Relaxed surfaces of LiCr2Te4 (C2/m)

Miller indices refer to the conventional cell with roughly a = 14.8 Å, b = 4.0 Å, c = 6.9 Å, beta = 117.7°. A slab's termination, or an adsorbate's site, needn't be the most stable one. Unless it was free, the lattice is the bulk crystal's, which may come from another functional.

A (100) slab (8 Cr, 4 Li and 16 Te atoms, net moment 21.6 μB), relaxed in r2SCAN:
28
Lattice="6.8433 0 0 0 7.9179 0 0 0 27.4365" pbc="T T F"
Li 6.822 0 7.452
Te 2.266 3.959 8.844
Te 2.299 0 8.87
Te 5.689 2.008 8.885
Te 5.689 5.91 8.885
Cr 0.007 0 10.447
Cr 3.383 2 10.399
Cr 0.041 3.959 10.418
Cr 3.383 5.917 10.399
Te 4.559 0 11.907
Te 1.118 1.98 11.946
Te 4.574 3.959 11.911
Te 1.118 5.938 11.946
Li 3.418 1.983 13.718
Li 3.418 5.935 13.718
Te 2.277 0 15.529
Te 5.718 1.98 15.491
Te 2.262 3.959 15.526
Te 5.718 5.938 15.491
Cr 6.829 0 16.99
Cr 3.453 2 17.037
Cr 6.795 3.959 17.018
Cr 3.453 5.917 17.037
Te 4.537 0 18.566
Te 1.147 2.008 18.552
Te 4.57 3.959 18.592
Te 1.147 5.91 18.552
Li 0.014 0 19.984

A (100) slab (4 Cr, 2 Li and 8 Te atoms, net moment 10.8 μB), relaxed in r2SCAN with the first 7 atoms held:
14
Lattice="3.9589 0 0 0 6.8433 0 0 0 25.6741" pbc="T T F"
Te 1.979 1.119 10.193
Te 0 4.574 10.161
Li 1.979 3.418 11.956
Te 1.979 5.717 13.718
Te 0 2.262 13.751
Cr 0 6.804 15.233
Cr 1.979 3.45 15.257
Te 0 2.281 7.148
Te 1.979 5.704 7.16
Cr 0 0.017 8.672
Cr 1.979 3.402 8.658
Te 1.979 1.163 16.802
Te 0 4.525 16.807
Li 0 6.82 18.147
